Relaxed structures from a DFT study of Si at the (11-21)[1-100] symmetric tilt grain boundary in hcp Ru

They can include metastable forms and reference structures, such as a clean host or a free molecule. Learned potentials proposed many of the starting structures, and made any amorphous part.

A periodic cell (Ru159Si), relaxed in r2SCAN with the first 28 atoms held:
160
Lattice="9.3673 0 0 -4.6836 8.9433 0 0 0 25.8807" pbc="T T T"
Ru 2.342 2.517 0
Ru 7.025 2.517 0
Ru 0 6.989 0
Ru 4.684 6.989 0
Ru 1.033 0.376 0.723
Ru 5.717 0.376 0.723
Ru -1.309 4.848 0.723
Ru 3.375 4.848 0.723
Ru 0.158 2.822 1.337
Ru 4.842 2.822 1.337
Ru -2.184 7.294 1.337
Ru 2.5 7.294 1.337
Ru 3.35 0.806 1.944
Ru 8.034 0.806 1.944
Ru 1.008 5.278 1.944
Ru 5.692 5.278 1.944
Ru 1.333 0.806 23.937
Ru 6.017 0.806 23.937
Ru -1.008 5.278 23.937
Ru 3.675 5.278 23.937
Ru -0.158 2.822 24.543
Ru 4.526 2.822 24.543
Ru -2.5 7.294 24.543
Ru 2.184 7.294 24.543
Ru 3.65 0.376 25.157
Ru 8.334 0.376 25.157
Ru 1.309 4.848 25.157
Ru 5.992 4.848 25.157
Ru 2.5 3.23 2.609
Ru 7.183 3.23 2.607
Ru 0.159 7.704 2.61
Ru 4.842 7.704 2.609
Ru 5.657 1.207 3.25
Ru -1.368 5.679 3.25
Ru 3.316 5.68 3.249
Ru 0.974 1.206 3.251
Ru 0.194 3.662 3.889
Ru 4.876 3.663 3.889
Ru -2.148 8.134 3.891
Ru 2.536 8.133 3.89
Ru 3.314 1.632 4.541
Ru 7.998 1.634 4.54
Ru 0.972 6.104 4.542
Ru 5.656 6.105 4.544
Ru 2.534 4.077 5.19
Ru 7.217 4.078 5.192
Ru 0.193 8.549 5.192
Ru 4.876 8.55 5.193
Ru 0.977 2.048 5.838
Ru 5.662 2.047 5.836
Ru -1.364 6.52 5.837
Ru 3.32 6.521 5.834
Ru 2.533 0.017 6.482
Ru 7.215 0.016 6.467
Ru 0.192 4.487 6.474
Ru 4.875 4.489 6.474
Ru 3.324 2.458 7.108
Ru 8.006 2.457 7.109
Ru 0.98 6.92 7.112
Ru 5.663 6.93 7.114
Ru 0.199 0.431 7.761
Ru 4.883 0.426 7.757
Ru -2.142 4.893 7.756
Ru 2.538 4.901 7.754
Ru 0.981 2.867 8.407
Ru 5.664 2.877 8.403
Ru -1.361 7.338 8.406
Ru 3.32 7.342 8.412
Ru 2.539 0.835 9.041
Ru 7.217 0.845 9.075
Ru 0.204 5.315 9.064
Ru 4.886 5.335 9.056
Ru -1.346 3.304 9.694
Ru 3.337 3.31 9.696
Ru -3.693 7.77 9.702
Ru 1.003 7.761 9.697
Ru 0.171 1.261 10.332
Ru 4.875 1.258 10.319
Ru -2.181 5.736 10.336
Ru 2.509 5.717 10.345
Ru 1.033 3.66 11.02
Ru 5.695 3.692 10.993
Ru -1.318 8.146 11.019
Ru 3.34 8.16 10.996
Si 2.491 1.699 11.534
Ru 7.191 1.685 11.584
Ru 0.177 6.149 11.594
Ru 4.853 6.19 11.612
Ru -1.283 4.136 12.24
Ru 3.431 4.165 12.233
Ru 1.058 8.59 12.234
Ru -3.506 8.707 12.276
Ru 4.568 1.939 12.913
Ru -0.133 1.975 13.021
Ru -2.383 6.417 12.96
Ru 2.303 6.435 12.965
Ru 1.289 4.077 13.634
Ru 5.973 4.056 13.644
Ru 3.653 8.533 13.646
Ru -1.058 8.518 13.656
Ru 2.164 1.594 14.205
Ru 6.848 1.604 14.236
Ru -0.164 6.09 14.276
Ru 4.517 6.079 14.27
Ru -1.026 3.636 14.902
Ru 3.655 3.622 14.884
Ru -3.372 8.116 14.879
Ru 1.336 8.113 14.896
Ru 4.49 1.208 15.53
Ru -2.522 5.684 15.544
Ru 2.166 5.682 15.542
Ru -0.198 1.212 15.55
Ru 1.353 3.236 16.166
Ru 6.033 3.236 16.171
Ru -0.983 7.711 16.188
Ru 3.696 7.71 16.183
Ru 2.137 0.793 16.805
Ru 6.818 0.795 16.826
Ru -0.201 5.264 16.828
Ru 4.481 5.262 16.823
Ru -0.982 2.824 17.48
Ru 3.701 2.823 17.471
Ru -3.322 7.296 17.482
Ru 1.362 7.297 17.475
Ru -0.201 0.383 18.129
Ru 4.485 0.386 18.124
Ru -2.54 4.855 18.124
Ru 2.144 4.853 18.122
Ru 1.36 2.417 18.764
Ru 6.042 2.42 18.769
Ru -0.982 6.891 18.768
Ru 3.702 6.888 18.77
Ru -0.193 4.453 19.408
Ru 4.49 4.452 19.405
Ru -2.535 8.927 19.402
Ru 2.149 8.925 19.404
Ru -0.98 2.019 20.047
Ru 3.703 2.018 20.043
Ru -3.321 6.49 20.043
Ru 1.362 6.49 20.045
Ru 2.149 4.051 20.688
Ru 6.833 4.052 20.689
Ru -0.194 8.523 20.688
Ru 4.49 8.522 20.688
Ru 1.368 1.612 21.338
Ru 6.052 1.612 21.339
Ru -0.973 6.084 21.341
Ru 3.711 6.082 21.34
Ru -0.194 3.644 21.993
Ru 4.49 3.644 21.992
Ru -2.536 8.116 21.991
Ru 2.148 8.116 21.992
Ru 3.707 1.194 22.631
Ru 8.391 1.193 22.631
Ru 1.366 5.665 22.631
Ru 6.049 5.666 22.631
Ru 2.183 3.222 23.271
Ru 6.867 3.223 23.271
Ru -0.159 7.694 23.271
Ru 4.525 7.694 23.272

A periodic cell (Ru159Si), relaxed in r2SCAN with the first 28 atoms held:
160
Lattice="9.3673 0 0 -4.6836 8.9433 0 0 0 25.8807" pbc="T T T"
Ru 2.342 2.517 0
Ru 7.025 2.517 0
Ru 0 6.989 0
Ru 4.684 6.989 0
Ru 1.033 0.376 0.723
Ru 5.717 0.376 0.723
Ru -1.309 4.848 0.723
Ru 3.375 4.848 0.723
Ru 0.158 2.822 1.337
Ru 4.842 2.822 1.337
Ru -2.184 7.294 1.337
Ru 2.5 7.294 1.337
Ru 3.35 0.806 1.944
Ru 8.034 0.806 1.944
Ru 1.008 5.278 1.944
Ru 5.692 5.278 1.944
Ru 1.333 0.806 23.937
Ru 6.017 0.806 23.937
Ru -1.008 5.278 23.937
Ru 3.675 5.278 23.937
Ru -0.158 2.822 24.543
Ru 4.526 2.822 24.543
Ru -2.5 7.294 24.543
Ru 2.184 7.294 24.543
Ru 3.65 0.376 25.157
Ru 8.334 0.376 25.157
Ru 1.309 4.848 25.157
Ru 5.992 4.848 25.157
Ru 2.492 3.226 2.608
Ru 7.177 3.227 2.609
Ru 0.151 7.697 2.608
Ru 4.834 7.698 2.607
Ru 3.307 5.67 3.249
Ru 0.965 1.2 3.251
Ru 5.649 1.2 3.252
Ru -1.377 5.669 3.251
Ru 0.181 3.652 3.888
Ru 4.864 3.654 3.886
Ru -2.161 8.125 3.886
Ru 2.523 8.125 3.887
Ru 3.298 1.621 4.542
Ru 7.982 1.622 4.542
Ru 0.956 6.093 4.542
Ru 5.641 6.094 4.54
Ru 2.514 4.064 5.19
Ru 7.199 4.06 5.192
Ru 0.173 8.533 5.191
Ru 4.856 8.536 5.192
Ru 0.956 2.033 5.836
Ru 5.637 2.03 5.833
Ru -1.385 6.503 5.835
Ru 3.297 6.505 5.838
Ru 2.509 0 6.472
Ru 7.192 0.001 6.474
Ru 0.167 4.47 6.473
Ru 4.85 4.469 6.47
Ru 3.294 2.435 7.106
Ru 7.978 2.437 7.127
Ru 0.953 6.906 7.111
Ru 5.638 6.909 7.106
Ru 0.169 0.404 7.753
Ru 4.849 0.396 7.757
Ru -2.177 4.879 7.754
Ru 2.508 4.876 7.757
Ru 0.941 2.848 8.406
Ru 5.625 2.846 8.4
Ru -1.395 7.318 8.412
Ru 3.286 7.317 8.409
Ru 4.848 5.298 9.04
Ru 2.506 0.818 9.064
Ru 7.189 0.816 9.064
Ru 0.166 5.285 9.054
Ru -1.388 3.265 9.688
Ru 3.305 3.269 9.715
Ru -3.733 7.747 9.692
Ru 0.946 7.733 9.701
Ru 0.136 1.234 10.338
Ru 4.813 1.223 10.323
Ru -2.212 5.708 10.349
Ru 2.475 5.717 10.339
Ru 5.608 3.646 10.943
Ru 0.971 3.654 10.986
Ru -1.355 8.107 11.017
Ru 3.332 8.134 11.009
Ru 2.481 1.644 11.615
Ru 0.13 6.088 11.629
Ru 4.83 6.11 11.6
Ru 7.142 1.682 11.656
Si -1.225 4.09 12.219
Ru 3.361 4.102 12.22
Ru -3.673 8.569 12.216
Ru 1.019 8.57 12.208
Ru 4.673 1.944 12.93
Ru -0.017 1.987 12.931
Ru -2.33 6.442 12.923
Ru 2.337 6.438 12.954
Ru 6.081 4.057 13.554
Ru 1.359 4.103 13.69
Ru -1.01 8.565 13.676
Ru 3.675 8.55 13.675
Ru 2.197 1.645 14.28
Ru 6.9 1.644 14.28
Ru -0.128 6.128 14.279
Ru 4.564 6.098 14.254
Ru -0.977 3.67 14.876
Ru 3.708 3.665 14.872
Ru -3.336 8.131 14.88
Ru 1.349 8.145 14.892
Ru -0.138 1.243 15.541
Ru -2.483 5.705 15.531
Ru 4.541 1.247 15.55
Ru 2.207 5.719 15.554
Ru 1.402 3.269 16.184
Ru 6.079 3.267 16.164
Ru -0.955 7.743 16.19
Ru 3.736 7.734 16.184
Ru 2.17 0.818 16.826
Ru 6.854 0.818 16.829
Ru -0.168 5.293 16.827
Ru 4.52 5.284 16.818
Ru 3.738 2.85 17.479
Ru -0.947 2.854 17.462
Ru -3.292 7.317 17.471
Ru 1.392 7.32 17.478
Ru -0.17 0.405 18.126
Ru 4.514 0.407 18.129
Ru -2.511 4.877 18.118
Ru 2.174 4.877 18.13
Ru 1.387 2.438 18.772
Ru 6.071 2.441 18.764
Ru -0.956 6.909 18.772
Ru 3.729 6.909 18.771
Ru 6.856 0 19.408
Ru -0.17 4.468 19.408
Ru 4.516 4.471 19.408
Ru -2.512 8.94 19.408
Ru -0.958 2.034 20.044
Ru 3.725 2.034 20.044
Ru -3.3 6.504 20.042
Ru 1.382 6.506 20.045
Ru 2.167 4.065 20.691
Ru 6.85 4.064 20.688
Ru -0.176 8.536 20.691
Ru 4.508 8.535 20.689
Ru 1.383 1.623 21.337
Ru 6.067 1.623 21.338
Ru -0.96 6.093 21.34
Ru 3.725 6.094 21.34
Ru -0.183 3.653 21.993
Ru 4.501 3.652 21.992
Ru -2.525 8.123 21.993
Ru 2.159 8.124 21.993
Ru 3.717 1.2 22.631
Ru 8.401 1.2 22.629
Ru 1.375 5.671 22.632
Ru 6.058 5.671 22.63
Ru 2.189 3.225 23.273
Ru 6.872 3.226 23.272
Ru -0.154 7.697 23.273
Ru 4.53 7.697 23.273

A periodic cell (Ru159Si), relaxed in r2SCAN with the first 28 atoms held:
160
Lattice="9.3673 0 0 -4.6836 8.9433 0 0 0 25.8807" pbc="T T T"
Ru 2.342 2.517 0
Ru 7.025 2.517 0
Ru 0 6.989 0
Ru 4.684 6.989 0
Ru 1.033 0.376 0.723
Ru 5.717 0.376 0.723
Ru -1.309 4.848 0.723
Ru 3.375 4.848 0.723
Ru 0.158 2.822 1.337
Ru 4.842 2.822 1.337
Ru -2.184 7.294 1.337
Ru 2.5 7.294 1.337
Ru 3.35 0.806 1.944
Ru 8.034 0.806 1.944
Ru 1.008 5.278 1.944
Ru 5.692 5.278 1.944
Ru 1.333 0.806 23.937
Ru 6.017 0.806 23.937
Ru -1.008 5.278 23.937
Ru 3.675 5.278 23.937
Ru -0.158 2.822 24.543
Ru 4.526 2.822 24.543
Ru -2.5 7.294 24.543
Ru 2.184 7.294 24.543
Ru 3.65 0.376 25.157
Ru 8.334 0.376 25.157
Ru 1.309 4.848 25.157
Ru 5.992 4.848 25.157
Ru 2.503 3.228 2.608
Ru 7.186 3.228 2.609
Ru 0.161 7.7 2.608
Ru 4.844 7.699 2.609
Ru 0.978 1.201 3.249
Ru 5.662 1.201 3.249
Ru -1.364 5.672 3.25
Ru 3.32 5.673 3.249
Ru 0.198 3.654 3.889
Ru 4.883 3.655 3.889
Ru -2.143 8.126 3.891
Ru 2.541 8.127 3.889
Ru 3.323 1.625 4.54
Ru 8.006 1.623 4.543
Ru 0.979 6.096 4.539
Ru 5.664 6.095 4.541
Ru 2.543 4.067 5.19
Ru 7.228 4.066 5.195
Ru 0.202 8.537 5.193
Ru 4.886 8.537 5.192
Ru 0.988 2.032 5.834
Ru 5.673 2.035 5.836
Ru -1.354 6.504 5.837
Ru 3.331 6.507 5.836
Ru 2.547 0 6.471
Ru 7.23 0.005 6.477
Ru 0.202 4.474 6.471
Ru 4.888 4.474 6.474
Ru 3.336 2.439 7.108
Ru 8.02 2.439 7.116
Ru 0.994 6.913 7.109
Ru 5.677 6.912 7.114
Ru 2.553 4.881 7.75
Ru 0.218 0.412 7.772
Ru 4.899 0.408 7.754
Ru -2.129 4.878 7.763
Ru 5.686 2.847 8.409
Ru 0.998 2.855 8.399
Ru -1.347 7.317 8.408
Ru 3.338 7.32 8.4
Ru 2.573 0.818 9.056
Ru 7.254 0.822 9.066
Ru 0.214 5.298 9.058
Ru 4.911 5.289 9.063
Ru -1.339 3.267 9.714
Ru 3.355 3.286 9.679
Ru -3.673 7.745 9.706
Ru 1.009 7.75 9.698
Ru 0.201 1.246 10.325
Ru -2.153 5.707 10.35
Ru 2.521 5.723 10.327
Ru 4.879 1.244 10.352
Ru 1.052 3.667 10.984
Ru 5.734 3.652 11.016
Ru -1.308 8.12 10.989
Ru 3.379 8.141 10.99
Ru 2.594 1.652 11.547
Ru 0.214 6.106 11.606
Ru 4.865 6.122 11.602
Ru 7.283 1.619 11.668
Ru 3.403 4.111 12.225
Ru -1.256 4.101 12.268
Ru -3.582 8.642 12.287
Ru 1.074 8.571 12.26
Si 0.001 1.976 12.941
Ru 4.671 1.969 12.946
Ru 2.369 6.438 12.938
Ru -2.392 6.437 12.956
Ru 1.258 4.092 13.617
Ru -1.073 8.561 13.623
Ru 3.58 8.637 13.59
Ru 5.962 4.101 13.657
Ru 2.091 1.612 14.214
Ru 6.769 1.643 14.328
Ru -0.212 6.096 14.262
Ru 4.503 6.115 14.27
Ru 3.63 3.649 14.868
Ru -1.054 3.662 14.895
Ru -3.38 8.134 14.89
Ru 1.305 8.115 14.894
Ru 4.487 1.239 15.528
Ru 2.147 5.701 15.533
Ru -0.204 1.241 15.554
Ru -2.525 5.716 15.553
Ru 1.338 3.261 16.167
Ru 6.012 3.28 16.202
Ru -1.009 7.743 16.18
Ru 3.672 7.74 16.172
Ru 2.112 0.816 16.815
Ru 6.792 0.812 16.824
Ru -0.216 5.292 16.821
Ru 4.455 5.285 16.817
Ru 3.68 2.843 17.472
Ru -1.001 2.85 17.481
Ru -3.339 7.315 17.48
Ru 1.345 7.312 17.473
Ru 4.467 0.403 18.127
Ru 9.15 0.408 18.107
Ru -2.553 4.877 18.132
Ru 2.129 4.874 18.118
Ru 1.346 2.437 18.765
Ru 6.03 2.436 18.772
Ru -0.995 6.91 18.77
Ru 3.689 6.909 18.767
Ru 2.136 0.001 19.402
Ru -0.204 4.469 19.408
Ru 4.478 4.47 19.405
Ru 2.135 8.939 19.409
Ru -0.99 2.03 20.046
Ru 3.692 2.034 20.044
Ru -3.333 6.506 20.044
Ru 1.351 6.503 20.043
Ru 2.138 4.064 20.686
Ru 6.823 4.065 20.691
Ru -0.203 8.535 20.688
Ru 4.48 8.536 20.689
Ru 1.36 1.622 21.337
Ru 6.044 1.623 21.341
Ru -0.98 6.094 21.34
Ru 3.703 6.093 21.338
Ru -0.2 3.651 21.991
Ru 4.484 3.652 21.992
Ru -2.542 8.125 21.99
Ru 2.142 8.124 21.989
Ru 3.703 1.2 22.631
Ru 8.387 1.201 22.631
Ru 1.362 5.671 22.631
Ru 6.046 5.672 22.632
Ru 2.179 3.227 23.271
Ru 6.862 3.227 23.272
Ru -0.163 7.698 23.272
Ru 4.52 7.698 23.271

A periodic cell (Ru159Si), relaxed in r2SCAN with the first 28 atoms held:
160
Lattice="9.3673 0 0 -4.6836 8.9433 0 0 0 25.8807" pbc="T T T"
Ru 2.342 2.517 0
Ru 7.025 2.517 0
Ru 0 6.989 0
Ru 4.684 6.989 0
Ru 1.033 0.376 0.723
Ru 5.717 0.376 0.723
Ru -1.309 4.848 0.723
Ru 3.375 4.848 0.723
Ru 0.158 2.822 1.337
Ru 4.842 2.822 1.337
Ru -2.184 7.294 1.337
Ru 2.5 7.294 1.337
Ru 3.35 0.806 1.944
Ru 8.034 0.806 1.944
Ru 1.008 5.278 1.944
Ru 5.692 5.278 1.944
Ru 1.333 0.806 23.937
Ru 6.017 0.806 23.937
Ru -1.008 5.278 23.937
Ru 3.675 5.278 23.937
Ru -0.158 2.822 24.543
Ru 4.526 2.822 24.543
Ru -2.5 7.294 24.543
Ru 2.184 7.294 24.543
Ru 3.65 0.376 25.157
Ru 8.334 0.376 25.157
Ru 1.309 4.848 25.157
Ru 5.992 4.848 25.157
Ru 2.498 3.239 2.609
Ru 7.182 3.24 2.606
Ru 0.155 7.713 2.607
Ru 4.84 7.712 2.607
Ru 0.967 1.22 3.253
Ru 5.65 1.219 3.251
Ru -1.373 5.692 3.25
Ru 3.309 5.691 3.251
Ru 0.187 3.677 3.885
Ru 4.871 3.679 3.887
Ru -2.154 8.152 3.891
Ru 2.53 8.151 3.889
Ru 3.306 1.655 4.543
Ru 7.989 1.655 4.541
Ru 0.964 6.126 4.537
Ru 5.648 6.127 4.54
Ru 2.526 4.103 5.195
Ru 7.208 4.102 5.194
Ru 0.181 8.577 5.189
Ru 4.865 8.575 5.19
Ru 0.965 2.077 5.842
Ru 5.653 2.075 5.83
Ru 3.308 6.547 5.839
Ru -1.376 6.551 5.839
Ru 7.205 0.044 6.473
Ru 2.52 0.054 6.478
Ru 0.177 4.524 6.465
Ru 4.862 4.52 6.468
Ru 3.308 2.499 7.12
Ru 7.99 2.493 7.114
Ru 0.969 6.968 7.098
Ru 5.646 6.959 7.104
Ru 0.178 0.465 7.754
Ru 4.865 0.466 7.759
Ru -2.161 4.943 7.753
Ru 2.525 4.938 7.758
Ru 0.97 2.907 8.387
Ru 5.65 2.914 8.424
Ru -1.384 7.405 8.409
Ru 3.299 7.384 8.419
Ru 0.182 5.385 9.035
Ru 2.529 0.899 9.079
Ru 7.191 0.886 9.066
Ru 4.867 5.371 9.051
Ru -1.375 3.345 9.681
Ru 3.327 3.357 9.69
Ru -3.699 7.828 9.674
Ru 0.973 7.807 9.692
Ru 4.836 1.312 10.343
Ru -2.192 5.795 10.344
Ru 0.143 1.296 10.352
Ru 2.477 5.762 10.371
Si 0.975 3.774 10.872
Ru 5.696 3.746 10.972
Ru -1.348 8.246 11.03
Ru 3.332 8.214 10.997
Ru 7.187 1.731 11.586
Ru 2.346 1.926 11.643
Ru 0.129 6.244 11.565
Ru 4.852 6.254 11.564
Ru -1.148 4.141 12.245
Ru -3.595 8.637 12.241
Ru 1.066 8.633 12.235
Ru 3.619 4.22 12.367
Ru -0.075 1.876 12.995
Ru 4.611 1.914 12.973
Ru -2.402 6.405 12.969
Ru 2.276 6.421 12.962
Ru 1.341 3.943 13.531
Ru 6.012 3.992 13.611
Ru -1.005 8.47 13.684
Ru 3.67 8.47 13.679
Ru 2.205 1.542 14.247
Ru -0.139 5.982 14.234
Ru 6.854 1.543 14.256
Ru 4.533 5.998 14.251
Ru -0.975 3.571 14.885
Ru 3.704 3.577 14.904
Ru -3.349 8.05 14.894
Ru 1.333 8.044 14.892
Ru -2.502 5.624 15.525
Ru 2.171 5.616 15.512
Ru -0.169 1.15 15.56
Ru 4.521 1.155 15.557
Ru 1.376 3.18 16.156
Ru 6.066 3.186 16.177
Ru -0.965 7.649 16.181
Ru 3.714 7.646 16.185
Ru 2.158 0.743 16.836
Ru 6.843 0.745 16.826
Ru -0.182 5.209 16.818
Ru 4.5 5.209 16.827
Ru -0.963 2.779 17.48
Ru 3.722 2.776 17.488
Ru -3.306 7.247 17.474
Ru 1.378 7.244 17.469
Ru 4.504 0.337 18.127
Ru 9.187 0.339 18.125
Ru -2.522 4.816 18.123
Ru 2.161 4.812 18.117
Ru 1.374 2.384 18.76
Ru 6.059 2.381 18.765
Ru -0.967 6.849 18.768
Ru 3.716 6.85 18.77
Ru -0.179 4.419 19.403
Ru 4.505 4.42 19.407
Ru -2.522 8.891 19.404
Ru 2.162 8.889 19.405
Ru -0.967 1.988 20.044
Ru 3.717 1.987 20.044
Ru -3.309 6.46 20.045
Ru 1.374 6.458 20.043
Ru 2.159 4.025 20.687
Ru 6.843 4.024 20.688
Ru -0.183 8.494 20.69
Ru 4.501 8.495 20.692
Ru 1.377 1.589 21.34
Ru 6.06 1.589 21.34
Ru -0.966 6.06 21.339
Ru 3.718 6.061 21.34
Ru -0.185 3.625 21.992
Ru 4.498 3.625 21.993
Ru -2.527 8.098 21.992
Ru 2.156 8.097 21.993
Ru 3.712 1.18 22.63
Ru 8.395 1.18 22.63
Ru 1.37 5.651 22.629
Ru 6.054 5.652 22.63
Ru 2.188 3.213 23.271
Ru 6.872 3.213 23.271
Ru -0.153 7.684 23.271
Ru 4.53 7.685 23.27

A periodic cell (Ru159Si), relaxed in r2SCAN with the first 28 atoms held:
160
Lattice="9.3673 0 0 -4.6836 8.9433 0 0 0 25.8807" pbc="T T T"
Ru 2.342 2.517 0
Ru 7.025 2.517 0
Ru 0 6.989 0
Ru 4.684 6.989 0
Ru 1.033 0.376 0.723
Ru 5.717 0.376 0.723
Ru -1.309 4.848 0.723
Ru 3.375 4.848 0.723
Ru 0.158 2.822 1.337
Ru 4.842 2.822 1.337
Ru -2.184 7.294 1.337
Ru 2.5 7.294 1.337
Ru 3.35 0.806 1.944
Ru 8.034 0.806 1.944
Ru 1.008 5.278 1.944
Ru 5.692 5.278 1.944
Ru 1.333 0.806 23.937
Ru 6.017 0.806 23.937
Ru -1.008 5.278 23.937
Ru 3.675 5.278 23.937
Ru -0.158 2.822 24.543
Ru 4.526 2.822 24.543
Ru -2.5 7.294 24.543
Ru 2.184 7.294 24.543
Ru 3.65 0.376 25.157
Ru 8.334 0.376 25.157
Ru 1.309 4.848 25.157
Ru 5.992 4.848 25.157
Ru 2.497 3.229 2.608
Ru 7.182 3.228 2.607
Ru 0.156 7.699 2.609
Ru 4.84 7.701 2.61
Ru 0.972 1.2 3.248
Ru 5.656 1.202 3.247
Ru -1.37 5.673 3.249
Ru 3.314 5.673 3.25
Ru 0.189 3.654 3.885
Ru 4.873 3.656 3.886
Ru -2.151 8.127 3.888
Ru 2.532 8.129 3.886
Ru 3.31 1.624 4.54
Ru 7.992 1.627 4.54
Ru 0.968 6.098 4.537
Ru 5.652 6.098 4.538
Ru 2.529 4.067 5.19
Ru 7.213 4.067 5.192
Ru 0.185 8.541 5.188
Ru 4.87 8.541 5.203
Ru 0.974 2.037 5.836
Ru 5.656 2.04 5.833
Ru -1.37 6.501 5.839
Ru 3.313 6.511 5.834
Ru 2.53 0.007 6.472
Ru 7.209 0.009 6.471
Ru 0.183 4.479 6.468
Ru 4.869 4.471 6.469
Ru 3.316 2.443 7.106
Ru 7.997 2.441 7.107
Ru 0.973 6.914 7.109
Ru 5.659 6.912 7.105
Ru 2.533 4.89 7.75
Ru 0.177 0.408 7.753
Ru 4.875 0.407 7.764
Ru -2.151 4.884 7.756
Ru 0.969 2.865 8.403
Ru 5.652 2.854 8.402
Ru -1.365 7.322 8.4
Ru 3.309 7.315 8.404
Ru 7.234 0.827 9.048
Ru 4.873 5.295 9.049
Ru 2.543 0.821 9.054
Ru 0.197 5.277 9.063
Ru -1.347 3.276 9.707
Ru 3.316 3.284 9.692
Ru -3.703 7.735 9.699
Ru 0.98 7.75 9.689
Si 0.176 1.257 10.312
Ru 4.829 1.251 10.333
Ru -2.182 5.721 10.333
Ru 2.502 5.725 10.338
Ru 1.004 3.667 10.986
Ru 5.684 3.681 10.983
Ru -1.332 8.13 10.998
Ru 3.365 8.159 10.992
Ru 2.503 1.638 11.592
Ru 7.127 1.685 11.635
Ru 0.169 6.135 11.596
Ru 4.841 6.149 11.595
Ru -1.302 4.134 12.229
Ru 3.389 4.1 12.225
Ru -3.645 8.588 12.209
Ru 1.05 8.564 12.222
Ru -0.065 1.944 12.939
Ru 4.731 1.952 12.886
Ru 2.347 6.424 12.936
Ru -2.37 6.434 12.955
Ru 1.292 4.075 13.638
Ru 5.984 4.089 13.659
Ru 3.639 8.546 13.668
Ru -1.029 8.571 13.654
Ru 2.142 1.625 14.266
Ru 6.865 1.641 14.287
Ru -0.171 6.105 14.27
Ru 4.525 6.107 14.279
Ru 3.665 3.644 14.872
Ru -1.013 3.66 14.893
Ru -3.352 8.123 14.884
Ru 1.323 8.126 14.881
Ru -0.153 1.237 15.539
Ru -2.499 5.705 15.548
Ru 2.176 5.701 15.534
Ru 4.512 1.234 15.551
Ru 1.362 3.262 16.182
Ru 6.043 3.26 16.184
Ru -0.977 7.734 16.184
Ru 3.707 7.733 16.185
Ru 2.147 0.809 16.818
Ru 6.823 0.808 16.828
Ru -0.192 5.284 16.827
Ru 4.485 5.278 16.823
Ru -0.973 2.838 17.475
Ru 3.71 2.843 17.479
Ru -3.315 7.311 17.476
Ru 1.372 7.309 17.476
Ru -0.192 0.398 18.127
Ru 4.493 0.399 18.122
Ru -2.532 4.87 18.129
Ru 2.153 4.869 18.125
Ru 1.367 2.431 18.77
Ru 6.051 2.432 18.773
Ru -0.975 6.904 18.772
Ru 3.709 6.902 18.771
Ru -0.186 4.465 19.408
Ru 4.498 4.465 19.408
Ru -2.529 8.936 19.408
Ru 2.156 8.935 19.407
Ru -0.975 2.029 20.046
Ru 3.71 2.028 20.044
Ru -3.316 6.501 20.047
Ru 1.368 6.5 20.045
Ru 2.153 4.061 20.69
Ru 6.837 4.06 20.69
Ru -0.189 8.532 20.691
Ru 4.494 8.532 20.69
Ru 1.372 1.62 21.34
Ru 6.056 1.618 21.34
Ru -0.969 6.091 21.34
Ru 3.714 6.09 21.341
Ru -0.191 3.65 21.993
Ru 4.493 3.649 21.993
Ru -2.532 8.122 21.992
Ru 2.151 8.121 21.993
Ru 3.71 1.198 22.632
Ru 8.394 1.198 22.632
Ru 1.368 5.669 22.632
Ru 6.052 5.67 22.632
Ru 2.184 3.225 23.272
Ru 6.868 3.225 23.273
Ru -0.158 7.696 23.272
Ru 4.526 7.696 23.273
